Relaxed surfaces of NiIr5Co3Pt (Pm)

Miller indices refer to the conventional cell with roughly a = 4.6 Å, b = 2.7 Å, c = 10.7 Å, beta = 90.3°. A slab's termination, or an adsorbate's site, needn't be the most stable one. Unless it was free, the lattice is the bulk crystal's, which may come from another functional.

A (001) slab (3 Co, 5 Ir, 1 Ni and 1 Pt atoms, net moment 9.3 μB), relaxed in r2SCAN with the first 2 atoms held:
10
Lattice="2.6765 0 0 0 4.6164 0 0 0 22.7881" pbc="T T F"
Ir 1.338 0.766 11.26
Ir 0 3.093 11.263
Pt 0 3.072 7.134
Co 1.338 0.765 7.274
Co 0 1.5 9.163
Co 1.338 3.882 9.159
Ir 1.338 2.299 13.446
Ni 0 4.602 13.468
Ir 0 1.486 15.558
Ir 1.338 3.825 15.589

A (101) slab (9 Co, 15 Ir, 3 Ni and 3 Pt atoms, net moment 26.9 μB), relaxed in r2SCAN with the first 10 atoms held:
30
Lattice="2.6765 0 0 0 11.6513 0 0 0 25.5648" pbc="T T F"
Co 0 4.532 11.397
Ir 1.338 2.323 11.554
Ni 0 11.648 11.733
Ir 1.338 9.399 11.887
Pt 0 7.004 12.05
Co 1.338 5.47 13.6
Ir 0 3.244 13.692
Ir 1.338 0.925 13.843
Ir 0 10.262 13.975
Co 1.338 7.885 14.168
Ir 1.338 0.444 7.369
Co 0 2.76 7.407
Ni 0 9.83 7.527
Ir 1.338 7.577 7.674
Pt 0 5.266 7.75
Co 1.338 3.666 9.333
Ir 0 1.398 9.486
Ir 1.338 10.746 9.622
Ir 0 8.432 9.741
Co 1.338 6.054 9.893
Co 0 6.355 15.607
Ir 1.338 4.159 15.783
Ni 0 1.838 15.943
Ir 1.338 11.23 16.112
Pt 0 8.837 16.359
Co 1.338 7.103 17.616
Ir 0 4.983 17.89
Ir 1.338 2.68 18.027
Ir 0 0.448 18.171
Co 1.338 9.922 18.363
